Relaxed surfaces of Ta7Pd3Ni18 (Pmmn)

Miller indices refer to the conventional cell with roughly a = 3.6 Å, b = 7.5 Å, c = 25.6 Å. A slab's termination, or an adsorbate's site, needn't be the most stable one. Unless it was free, the lattice is the bulk crystal's, which may come from another functional.

A (001) slab (36 Ni, 6 Pd and 14 Ta atoms), relaxed in r2SCAN:
56
Lattice="3.6618 0 0 0 7.5401 0 0 0 38.1942" pbc="T T F"
Pd 2.746 0.121 7.449
Pd 2.746 3.649 7.449
Pd 0.915 5.655 7.399
Ta 0.915 1.885 7.748
Ta 2.746 5.655 9.343
Ni 0.915 0.022 9.433
Ni 2.746 1.885 9.403
Ni 0.915 3.748 9.433
Ni 0.915 5.655 11.133
Ta 0.915 1.885 11.195
Ni 2.746 3.784 11.162
Ni 2.746 7.526 11.162
Ni 2.746 1.885 12.935
Ni 0.915 3.776 12.926
Ta 2.746 5.655 12.922
Ni 0.915 7.534 12.926
Ni 2.746 0 14.689
Ta 0.915 1.885 14.695
Ni 2.746 3.77 14.689
Ni 0.915 5.655 14.684
Ni 2.746 1.885 16.451
Ni 0.915 3.773 16.452
Ta 2.746 5.655 16.452
Ni 0.915 7.537 16.452
Ni 2.746 0.001 18.215
Ta 0.915 1.885 18.216
Ni 2.746 3.769 18.215
Ni 0.915 5.655 18.215
Ni 2.746 1.885 19.979
Ni 0.915 3.771 19.979
Ta 2.746 5.655 19.978
Ni 0.915 7.539 19.979
Ni 2.746 0.003 21.743
Ta 0.915 1.885 21.742
Ni 2.746 3.767 21.743
Ni 0.915 5.655 21.743
Ni 0.915 0 23.505
Ni 2.746 1.885 23.51
Ni 0.915 3.77 23.505
Ta 2.746 5.655 23.499
Ni 2.746 0.006 25.269
Ta 0.915 1.885 25.272
Ni 2.746 3.764 25.269
Ni 0.915 5.655 25.26
Ni 0.915 0.014 27.032
Ni 0.915 3.756 27.032
Ta 2.746 5.655 26.999
Ni 2.746 1.885 27.061
Ni 2.746 3.792 28.762
Ni 0.915 5.655 28.791
Ni 2.746 7.518 28.762
Ta 0.915 1.885 28.851
Ta 2.746 5.655 30.446
Pd 0.915 3.891 30.746
Pd 0.915 7.419 30.746
Pd 2.746 1.885 30.795

A (001) slab (36 Ni, 6 Pd and 14 Ta atoms), relaxed in RPBE:
56
Lattice="3.7252 0 0 0 7.6727 0 0 0 38.6104" pbc="T T F"
Pd 2.794 0.135 7.433
Pd 2.794 3.701 7.433
Pd 0.931 5.755 7.398
Ta 0.931 1.918 7.759
Ni 2.794 1.918 9.435
Ta 2.794 5.755 9.36
Ni 0.931 0.021 9.455
Ni 0.931 3.815 9.455
Ni 2.794 3.853 11.219
Ni 0.931 5.755 11.187
Ni 2.794 7.656 11.219
Ta 0.931 1.918 11.254
Ni 2.794 1.918 13.025
Ni 0.931 3.842 13.016
Ta 2.794 5.755 13.012
Ni 0.931 7.667 13.016
Ni 2.794 0 14.813
Ta 0.931 1.918 14.819
Ni 2.794 3.837 14.813
Ni 0.931 5.755 14.808
Ni 2.794 1.918 16.608
Ni 0.931 3.839 16.609
Ta 2.794 5.755 16.61
Ni 0.931 7.67 16.609
Ni 2.794 0.001 18.406
Ta 0.931 1.918 18.407
Ni 2.794 3.835 18.406
Ni 0.931 5.755 18.407
Ni 2.794 1.918 20.204
Ni 0.931 3.837 20.204
Ta 2.794 5.755 20.203
Ni 0.931 7.672 20.204
Ni 2.794 0.002 22.001
Ta 0.931 1.918 22.001
Ni 2.794 3.834 22.001
Ni 0.931 5.755 22.002
Ni 0.931 0 23.797
Ni 2.794 1.918 23.802
Ni 0.931 3.836 23.797
Ta 2.794 5.755 23.791
Ni 2.794 0.006 25.594
Ta 0.931 1.918 25.598
Ni 2.794 3.83 25.594
Ni 0.931 5.755 25.585
Ni 0.931 0.016 27.392
Ni 2.794 1.918 27.424
Ni 0.931 3.82 27.392
Ta 2.794 5.755 27.356
Ni 2.794 3.858 29.155
Ni 0.931 5.755 29.175
Ni 2.794 7.652 29.155
Ta 0.931 1.918 29.25
Ta 2.794 5.755 30.852
Pd 2.794 1.918 31.212
Pd 0.931 3.971 31.178
Pd 0.931 7.538 31.178

A (001) slab with C added as an adsorbate (1 C, 72 Ni, 12 Pd and 28 Ta atoms), relaxed in RPBE with the first 96 atoms held:
113
Lattice="7.4503 0 0 0 7.6727 0 0 0 38.6104" pbc="T T F"
Pd 0.931 5.755 6.148
Pd 4.656 5.755 6.148
Pd 2.794 0.135 6.183
Pd 6.519 0.135 6.183
Pd 2.794 3.701 6.183
Pd 6.519 3.701 6.183
Ta 0.931 1.918 6.509
Ta 4.656 1.918 6.509
Ta 2.794 5.755 8.11
Ta 6.519 5.755 8.11
Ni 0.931 0.021 8.205
Ni 4.656 0.021 8.205
Ni 2.794 1.918 8.185
Ni 6.519 1.918 8.185
Ni 0.931 3.815 8.205
Ni 4.656 3.815 8.205
Ni 0.931 5.755 9.937
Ni 4.656 5.755 9.937
Ta 0.931 1.918 10.004
Ta 4.656 1.918 10.004
Ni 2.794 3.853 9.969
Ni 6.519 3.853 9.969
Ni 2.794 7.656 9.969
Ni 6.519 7.656 9.969
Ni 2.794 1.918 11.775
Ni 6.519 1.918 11.775
Ni 0.931 3.842 11.766
Ni 4.656 3.842 11.766
Ta 2.794 5.755 11.762
Ta 6.519 5.755 11.762
Ni 0.931 7.667 11.766
Ni 4.656 7.667 11.766
Ni 2.794 0 13.563
Ni 6.519 0 13.563
Ta 0.931 1.918 13.569
Ta 4.656 1.918 13.569
Ni 2.794 3.837 13.563
Ni 6.519 3.837 13.563
Ni 0.931 5.755 13.558
Ni 4.656 5.755 13.558
Ni 2.794 1.918 15.358
Ni 6.519 1.918 15.358
Ni 0.931 3.839 15.359
Ni 4.656 3.839 15.359
Ta 2.794 5.755 15.36
Ta 6.519 5.755 15.36
Ni 0.931 7.67 15.359
Ni 4.656 7.67 15.359
Ni 2.794 0.001 17.156
Ni 6.519 0.001 17.156
Ta 0.931 1.918 17.157
Ta 4.656 1.918 17.157
Ni 2.794 3.835 17.156
Ni 6.519 3.835 17.156
Ni 0.931 5.755 17.157
Ni 4.656 5.755 17.157
Ni 2.794 1.918 18.954
Ni 6.519 1.918 18.954
Ni 0.931 3.837 18.954
Ni 4.656 3.837 18.954
Ta 2.794 5.755 18.953
Ta 6.519 5.755 18.953
Ni 0.931 7.672 18.954
Ni 4.656 7.672 18.954
Ni 2.794 0.002 20.751
Ni 6.519 0.002 20.751
Ta 0.931 1.918 20.751
Ta 4.656 1.918 20.751
Ni 2.794 3.834 20.751
Ni 6.519 3.834 20.751
Ni 0.931 5.755 20.752
Ni 4.656 5.755 20.752
Ni 0.931 0 22.547
Ni 4.656 0 22.547
Ni 0.931 3.836 22.547
Ni 4.656 3.836 22.547
Ta 2.794 5.755 22.541
Ta 6.519 5.755 22.541
Ni 2.794 1.918 22.552
Ni 6.519 1.918 22.552
Ni 2.794 0.006 24.344
Ni 6.519 0.006 24.344
Ta 0.931 1.918 24.348
Ta 4.656 1.918 24.348
Ni 2.794 3.83 24.344
Ni 6.519 3.83 24.344
Ni 0.931 5.755 24.336
Ni 4.656 5.755 24.336
Ni 0.931 0.016 26.142
Ni 4.656 0.016 26.142
Ni 0.931 3.82 26.142
Ni 4.656 3.82 26.142
Ta 2.794 5.755 26.106
Ta 6.519 5.755 26.106
Ni 2.794 1.918 26.174
Ni 6.519 1.918 26.174
Ni 2.799 0.003 27.814
Ni 6.514 3.833 27.814
Ni 2.808 3.841 27.864
Ni 4.656 5.755 27.911
Ni 6.505 7.668 27.864
Ta 0.931 1.918 28.02
Ta 4.656 1.918 28.022
Ni 0.931 5.755 28.054
Ta 6.434 5.388 29.724
Ta 2.879 6.121 29.724
Pd 0.498 0.134 30.045
Pd 2.898 1.482 30.016
Pd 6.415 2.355 30.016
Pd 1.364 3.702 30.045
Pd 4.215 3.927 30.078
Pd 5.098 7.582 30.078
C 0.931 5.755 30.237

A (001) slab with C added as an adsorbate (1 C, 72 Ni, 12 Pd and 28 Ta atoms), relaxed in RPBE with the first 96 atoms held:
113
Lattice="7.4503 0 0 0 7.6727 0 0 0 38.6104" pbc="T T F"
Pd 0.931 5.755 6.148
Pd 4.656 5.755 6.148
Pd 2.794 0.135 6.183
Pd 6.519 0.135 6.183
Pd 2.794 3.701 6.183
Pd 6.519 3.701 6.183
Ta 0.931 1.918 6.509
Ta 4.656 1.918 6.509
Ta 2.794 5.755 8.11
Ta 6.519 5.755 8.11
Ni 0.931 0.021 8.205
Ni 4.656 0.021 8.205
Ni 2.794 1.918 8.185
Ni 6.519 1.918 8.185
Ni 0.931 3.815 8.205
Ni 4.656 3.815 8.205
Ni 0.931 5.755 9.937
Ni 4.656 5.755 9.937
Ta 0.931 1.918 10.004
Ta 4.656 1.918 10.004
Ni 2.794 3.853 9.969
Ni 6.519 3.853 9.969
Ni 2.794 7.656 9.969
Ni 6.519 7.656 9.969
Ni 2.794 1.918 11.775
Ni 6.519 1.918 11.775
Ni 0.931 3.842 11.766
Ni 4.656 3.842 11.766
Ta 2.794 5.755 11.762
Ta 6.519 5.755 11.762
Ni 0.931 7.667 11.766
Ni 4.656 7.667 11.766
Ni 2.794 0 13.563
Ni 6.519 0 13.563
Ta 0.931 1.918 13.569
Ta 4.656 1.918 13.569
Ni 2.794 3.837 13.563
Ni 6.519 3.837 13.563
Ni 0.931 5.755 13.558
Ni 4.656 5.755 13.558
Ni 2.794 1.918 15.358
Ni 6.519 1.918 15.358
Ni 0.931 3.839 15.359
Ni 4.656 3.839 15.359
Ta 2.794 5.755 15.36
Ta 6.519 5.755 15.36
Ni 0.931 7.67 15.359
Ni 4.656 7.67 15.359
Ni 2.794 0.001 17.156
Ni 6.519 0.001 17.156
Ta 0.931 1.918 17.157
Ta 4.656 1.918 17.157
Ni 2.794 3.835 17.156
Ni 6.519 3.835 17.156
Ni 0.931 5.755 17.157
Ni 4.656 5.755 17.157
Ni 2.794 1.918 18.954
Ni 6.519 1.918 18.954
Ni 0.931 3.837 18.954
Ni 4.656 3.837 18.954
Ta 2.794 5.755 18.953
Ta 6.519 5.755 18.953
Ni 0.931 7.672 18.954
Ni 4.656 7.672 18.954
Ni 2.794 0.002 20.751
Ni 6.519 0.002 20.751
Ta 0.931 1.918 20.751
Ta 4.656 1.918 20.751
Ni 2.794 3.834 20.751
Ni 6.519 3.834 20.751
Ni 0.931 5.755 20.752
Ni 4.656 5.755 20.752
Ni 0.931 0 22.547
Ni 4.656 0 22.547
Ni 0.931 3.836 22.547
Ni 4.656 3.836 22.547
Ta 2.794 5.755 22.541
Ta 6.519 5.755 22.541
Ni 2.794 1.918 22.552
Ni 6.519 1.918 22.552
Ni 2.794 0.006 24.344
Ni 6.519 0.006 24.344
Ta 0.931 1.918 24.348
Ta 4.656 1.918 24.348
Ni 2.794 3.83 24.344
Ni 6.519 3.83 24.344
Ni 0.931 5.755 24.336
Ni 4.656 5.755 24.336
Ni 0.931 0.016 26.142
Ni 4.656 0.016 26.142
Ni 0.931 3.82 26.142
Ni 4.656 3.82 26.142
Ta 2.794 5.755 26.106
Ta 6.519 5.755 26.106
Ni 2.794 1.918 26.174
Ni 6.519 1.918 26.174
Ni 2.794 0.049 27.89
Ni 2.794 3.86 27.919
Ni 6.519 3.86 27.906
Ni 0.935 5.758 27.934
Ni 4.652 5.758 27.934
Ni 6.519 7.644 27.889
Ta 0.91 1.907 27.979
Ta 4.677 1.907 27.979
Ta 6.519 5.786 29.637
Ta 2.794 5.822 29.681
Pd 0.931 7.579 29.926
Pd 4.657 7.579 29.926
Pd 2.794 1.944 30.026
Pd 6.519 1.866 29.951
Pd 0.796 3.9 29.95
Pd 4.792 3.9 29.95
C 2.794 3.929 30.514

A (001) slab (72 Ni, 12 Pd and 28 Ta atoms), relaxed in RPBE with the first 96 atoms held:
112
Lattice="7.4503 0 0 0 7.6727 0 0 0 38.6104" pbc="T T F"
Pd 0.931 5.755 6.148
Pd 4.656 5.755 6.148
Pd 2.794 0.135 6.183
Pd 6.519 0.135 6.183
Pd 2.794 3.701 6.183
Pd 6.519 3.701 6.183
Ta 0.931 1.918 6.509
Ta 4.656 1.918 6.509
Ta 2.794 5.755 8.11
Ta 6.519 5.755 8.11
Ni 0.931 0.021 8.205
Ni 4.656 0.021 8.205
Ni 2.794 1.918 8.185
Ni 6.519 1.918 8.185
Ni 0.931 3.815 8.205
Ni 4.656 3.815 8.205
Ni 0.931 5.755 9.937
Ni 4.656 5.755 9.937
Ta 0.931 1.918 10.004
Ta 4.656 1.918 10.004
Ni 2.794 3.853 9.969
Ni 6.519 3.853 9.969
Ni 2.794 7.656 9.969
Ni 6.519 7.656 9.969
Ni 2.794 1.918 11.775
Ni 6.519 1.918 11.775
Ni 0.931 3.842 11.766
Ni 4.656 3.842 11.766
Ta 2.794 5.755 11.762
Ta 6.519 5.755 11.762
Ni 0.931 7.667 11.766
Ni 4.656 7.667 11.766
Ni 2.794 0 13.563
Ni 6.519 0 13.563
Ta 0.931 1.918 13.569
Ta 4.656 1.918 13.569
Ni 2.794 3.837 13.563
Ni 6.519 3.837 13.563
Ni 0.931 5.755 13.558
Ni 4.656 5.755 13.558
Ni 2.794 1.918 15.358
Ni 6.519 1.918 15.358
Ni 0.931 3.839 15.359
Ni 4.656 3.839 15.359
Ta 2.794 5.755 15.36
Ta 6.519 5.755 15.36
Ni 0.931 7.67 15.359
Ni 4.656 7.67 15.359
Ni 2.794 0.001 17.156
Ni 6.519 0.001 17.156
Ta 0.931 1.918 17.157
Ta 4.656 1.918 17.157
Ni 2.794 3.835 17.156
Ni 6.519 3.835 17.156
Ni 0.931 5.755 17.157
Ni 4.656 5.755 17.157
Ni 2.794 1.918 18.954
Ni 6.519 1.918 18.954
Ni 0.931 3.837 18.954
Ni 4.656 3.837 18.954
Ta 2.794 5.755 18.953
Ta 6.519 5.755 18.953
Ni 0.931 7.672 18.954
Ni 4.656 7.672 18.954
Ni 2.794 0.002 20.751
Ni 6.519 0.002 20.751
Ta 0.931 1.918 20.751
Ta 4.656 1.918 20.751
Ni 2.794 3.834 20.751
Ni 6.519 3.834 20.751
Ni 0.931 5.755 20.752
Ni 4.656 5.755 20.752
Ni 0.931 0 22.547
Ni 4.656 0 22.547
Ni 0.931 3.836 22.547
Ni 4.656 3.836 22.547
Ta 2.794 5.755 22.541
Ta 6.519 5.755 22.541
Ni 2.794 1.918 22.552
Ni 6.519 1.918 22.552
Ni 2.794 0.006 24.344
Ni 6.519 0.006 24.344
Ta 0.931 1.918 24.348
Ta 4.656 1.918 24.348
Ni 2.794 3.83 24.344
Ni 6.519 3.83 24.344
Ni 0.931 5.755 24.336
Ni 4.656 5.755 24.336
Ni 0.931 0.016 26.142
Ni 4.656 0.016 26.142
Ni 0.931 3.82 26.142
Ni 4.656 3.82 26.142
Ta 2.794 5.755 26.106
Ta 6.519 5.755 26.106
Ni 2.794 1.918 26.174
Ni 6.519 1.918 26.174
Ni 2.794 0.009 27.83
Ni 6.519 3.827 27.83
Ni 2.794 3.873 27.873
Ni 6.519 7.636 27.873
Ta 0.931 1.918 28.021
Ta 4.656 1.918 28.021
Ni 0.931 5.755 27.973
Ni 4.656 5.755 27.973
Ta 6.518 5.444 29.63
Ta 2.795 6.065 29.63
Pd 2.794 1.616 29.99
Pd 6.519 2.22 29.99
Pd 1.255 3.971 29.999
Pd 4.332 3.971 30.001
Pd 0.608 7.538 29.999
Pd 4.981 7.538 30.001

A (001) slab with O added as an adsorbate (72 Ni, 1 O, 12 Pd and 28 Ta atoms), relaxed in RPBE with the first 96 atoms held:
113
Lattice="7.4503 0 0 0 7.6727 0 0 0 38.6104" pbc="T T F"
Pd 0.931 5.755 6.148
Pd 4.656 5.755 6.148
Pd 2.794 0.135 6.183
Pd 6.519 0.135 6.183
Pd 2.794 3.701 6.183
Pd 6.519 3.701 6.183
Ta 0.931 1.918 6.509
Ta 4.656 1.918 6.509
Ta 2.794 5.755 8.11
Ta 6.519 5.755 8.11
Ni 0.931 0.021 8.205
Ni 4.656 0.021 8.205
Ni 2.794 1.918 8.185
Ni 6.519 1.918 8.185
Ni 0.931 3.815 8.205
Ni 4.656 3.815 8.205
Ni 0.931 5.755 9.937
Ni 4.656 5.755 9.937
Ta 0.931 1.918 10.004
Ta 4.656 1.918 10.004
Ni 2.794 3.853 9.969
Ni 6.519 3.853 9.969
Ni 2.794 7.656 9.969
Ni 6.519 7.656 9.969
Ni 2.794 1.918 11.775
Ni 6.519 1.918 11.775
Ni 0.931 3.842 11.766
Ni 4.656 3.842 11.766
Ta 2.794 5.755 11.762
Ta 6.519 5.755 11.762
Ni 0.931 7.667 11.766
Ni 4.656 7.667 11.766
Ni 2.794 0 13.563
Ni 6.519 0 13.563
Ta 0.931 1.918 13.569
Ta 4.656 1.918 13.569
Ni 2.794 3.837 13.563
Ni 6.519 3.837 13.563
Ni 0.931 5.755 13.558
Ni 4.656 5.755 13.558
Ni 2.794 1.918 15.358
Ni 6.519 1.918 15.358
Ni 0.931 3.839 15.359
Ni 4.656 3.839 15.359
Ta 2.794 5.755 15.36
Ta 6.519 5.755 15.36
Ni 0.931 7.67 15.359
Ni 4.656 7.67 15.359
Ni 2.794 0.001 17.156
Ni 6.519 0.001 17.156
Ta 0.931 1.918 17.157
Ta 4.656 1.918 17.157
Ni 2.794 3.835 17.156
Ni 6.519 3.835 17.156
Ni 0.931 5.755 17.157
Ni 4.656 5.755 17.157
Ni 2.794 1.918 18.954
Ni 6.519 1.918 18.954
Ni 0.931 3.837 18.954
Ni 4.656 3.837 18.954
Ta 2.794 5.755 18.953
Ta 6.519 5.755 18.953
Ni 0.931 7.672 18.954
Ni 4.656 7.672 18.954
Ni 2.794 0.002 20.751
Ni 6.519 0.002 20.751
Ta 0.931 1.918 20.751
Ta 4.656 1.918 20.751
Ni 2.794 3.834 20.751
Ni 6.519 3.834 20.751
Ni 0.931 5.755 20.752
Ni 4.656 5.755 20.752
Ni 0.931 0 22.547
Ni 4.656 0 22.547
Ni 0.931 3.836 22.547
Ni 4.656 3.836 22.547
Ta 2.794 5.755 22.541
Ta 6.519 5.755 22.541
Ni 2.794 1.918 22.552
Ni 6.519 1.918 22.552
Ni 2.794 0.006 24.344
Ni 6.519 0.006 24.344
Ta 0.931 1.918 24.348
Ta 4.656 1.918 24.348
Ni 2.794 3.83 24.344
Ni 6.519 3.83 24.344
Ni 0.931 5.755 24.336
Ni 4.656 5.755 24.336
Ni 0.931 0.016 26.142
Ni 4.656 0.016 26.142
Ni 0.931 3.82 26.142
Ni 4.656 3.82 26.142
Ta 2.794 5.755 26.106
Ta 6.519 5.755 26.106
Ni 2.794 1.918 26.174
Ni 6.519 1.918 26.174
Ta 0.931 1.918 27.906
Ni 2.807 3.875 27.943
Ni 6.506 3.875 27.943
Ni 0.931 5.755 27.869
Ni 4.656 5.755 27.877
Ni 2.807 7.634 27.943
Ni 6.506 7.634 27.943
Ta 4.656 1.918 27.993
Pd 0.931 0.258 29.84
Pd 0.931 3.578 29.84
Ta 2.53 5.755 29.786
Ta 6.783 5.755 29.786
Pd 3.123 1.918 30.043
Pd 6.19 1.918 30.043
Pd 4.656 4.229 29.977
Pd 4.656 7.28 29.977
O 0.931 5.755 31.005

A (001) slab with O added as an adsorbate (72 Ni, 1 O, 12 Pd and 28 Ta atoms), relaxed in RPBE with the first 96 atoms held:
113
Lattice="7.4503 0 0 0 7.6727 0 0 0 38.6104" pbc="T T F"
Pd 0.931 5.755 6.148
Pd 4.656 5.755 6.148
Pd 2.794 0.135 6.183
Pd 6.519 0.135 6.183
Pd 2.794 3.701 6.183
Pd 6.519 3.701 6.183
Ta 0.931 1.918 6.509
Ta 4.656 1.918 6.509
Ta 2.794 5.755 8.11
Ta 6.519 5.755 8.11
Ni 0.931 0.021 8.205
Ni 4.656 0.021 8.205
Ni 2.794 1.918 8.185
Ni 6.519 1.918 8.185
Ni 0.931 3.815 8.205
Ni 4.656 3.815 8.205
Ni 0.931 5.755 9.937
Ni 4.656 5.755 9.937
Ta 0.931 1.918 10.004
Ta 4.656 1.918 10.004
Ni 2.794 3.853 9.969
Ni 6.519 3.853 9.969
Ni 2.794 7.656 9.969
Ni 6.519 7.656 9.969
Ni 2.794 1.918 11.775
Ni 6.519 1.918 11.775
Ni 0.931 3.842 11.766
Ni 4.656 3.842 11.766
Ta 2.794 5.755 11.762
Ta 6.519 5.755 11.762
Ni 0.931 7.667 11.766
Ni 4.656 7.667 11.766
Ni 2.794 0 13.563
Ni 6.519 0 13.563
Ta 0.931 1.918 13.569
Ta 4.656 1.918 13.569
Ni 2.794 3.837 13.563
Ni 6.519 3.837 13.563
Ni 0.931 5.755 13.558
Ni 4.656 5.755 13.558
Ni 2.794 1.918 15.358
Ni 6.519 1.918 15.358
Ni 0.931 3.839 15.359
Ni 4.656 3.839 15.359
Ta 2.794 5.755 15.36
Ta 6.519 5.755 15.36
Ni 0.931 7.67 15.359
Ni 4.656 7.67 15.359
Ni 2.794 0.001 17.156
Ni 6.519 0.001 17.156
Ta 0.931 1.918 17.157
Ta 4.656 1.918 17.157
Ni 2.794 3.835 17.156
Ni 6.519 3.835 17.156
Ni 0.931 5.755 17.157
Ni 4.656 5.755 17.157
Ni 2.794 1.918 18.954
Ni 6.519 1.918 18.954
Ni 0.931 3.837 18.954
Ni 4.656 3.837 18.954
Ta 2.794 5.755 18.953
Ta 6.519 5.755 18.953
Ni 0.931 7.672 18.954
Ni 4.656 7.672 18.954
Ni 2.794 0.002 20.751
Ni 6.519 0.002 20.751
Ta 0.931 1.918 20.751
Ta 4.656 1.918 20.751
Ni 2.794 3.834 20.751
Ni 6.519 3.834 20.751
Ni 0.931 5.755 20.752
Ni 4.656 5.755 20.752
Ni 0.931 0 22.547
Ni 4.656 0 22.547
Ni 0.931 3.836 22.547
Ni 4.656 3.836 22.547
Ta 2.794 5.755 22.541
Ta 6.519 5.755 22.541
Ni 2.794 1.918 22.552
Ni 6.519 1.918 22.552
Ni 2.794 0.006 24.344
Ni 6.519 0.006 24.344
Ta 0.931 1.918 24.348
Ta 4.656 1.918 24.348
Ni 2.794 3.83 24.344
Ni 6.519 3.83 24.344
Ni 0.931 5.755 24.336
Ni 4.656 5.755 24.336
Ni 0.931 0.016 26.142
Ni 4.656 0.016 26.142
Ni 0.931 3.82 26.142
Ni 4.656 3.82 26.142
Ta 2.794 5.755 26.106
Ta 6.519 5.755 26.106
Ni 2.794 1.918 26.174
Ni 6.519 1.918 26.174
Ni 2.789 3.842 27.849
Ni 6.539 3.841 27.829
Ni 4.659 5.748 27.94
Ni 2.802 7.667 27.884
Ni 6.514 7.656 27.86
Ta 0.907 1.872 28.015
Ta 4.651 1.95 27.997
Ni 0.965 5.82 27.978
Ta 6.499 5.507 29.598
Pd 1.152 3.936 29.863
Ta 2.727 6.098 29.94
Pd 4.925 7.593 29.903
Pd 2.778 1.687 29.963
Pd 6.427 2.258 29.992
Pd 4.314 4.023 29.994
Pd 0.461 7.635 30.074
O 2.039 6.551 31.535
